V2MnGeN (I4/mcm)

V2MnGeN was derived from Fe2MnGeN (I4/mcm; itself a constructed crystal) by replacing Fe by V.

We optimised the atoms and lattice with plane-wave PBEsol in VASP, keeping the symmetry. We then ran r2SCAN (VASP) on the result.

Computing times, on virtual CPUs of a shared AMD EPYC server
Method | k-points | One run
PBEsol (VASP) | 8×8×8 | not given
r2SCAN (VASP) | 8×8×8 | not given
HSE06 (VASP) | 4×4×4 | not given
PBEsol+DMFT (w2dynamics) | 8×8×8 | 13 min on 8 CPUs
One run is the wall time to compute the 10-atom cell from scratch, at fixed geometry with those k-points, plus any analysis of its bands, orbitals and charges, which differs between methods. DMFT's k-points and times are for primitive cells, which can have fewer atoms, and one run covers its bands and all the iterations of its loop.

The formation energy's elemental references include antiferromagnetic fcc Mn. The density of states is a broadened average over interpolated bands, and can be 20% or more from the value at the Fermi level itself. Bulk V2MnGeN was computed with parallel spins. At its relaxed geometry under PBEsol, one antiparallel start ends about 30 meV per magnetic atom higher, and no other order was tried.

The crystal is tetragonal, I4/mcm (No. 140), with a = 5.348 Å, c = 8.030 Å. Its sites are N 4c (0, 0, 0); Mn 4a (0, 0, 1/4); V 8h (0.302, 0.198, 0); Ge 4b (0, 1/2, 1/4).

The machine-learned potential SevenNet-0 relaxes the crystal into a higher symmetry, or very nearly so.

Method | Formation energy (eV/atom) | Spin moment per atom (μB) | Volume per atom (Å³) | Density of states within 0.4 eV of E_F (states/eV per atom)
PBEsol | −0.655 | 0.40 | 11.48 | 0.73
r2SCAN | n/a | 0.46 | n/a | 0.56

It has no band gap in PBEsol, and the states at the Fermi level are mainly V d and Mn d. Dynamical mean-field theory (PBEsol+DMFT in w2dynamics; U = 6.8 eV and J = 0.76 eV on Mn d; U = 5.8 eV and J = 0.64 eV on V d; a static U of 6 eV on N p) describes the paramagnet at 600 K. Such results depend on U and J, and some true Mott insulators stay metals. The paramagnet is a bad metal, in which d electrons of Mn scatter too strongly to form quasiparticles, so it has no mass enhancement. It has unscreened d moments of up to 2.0 μB.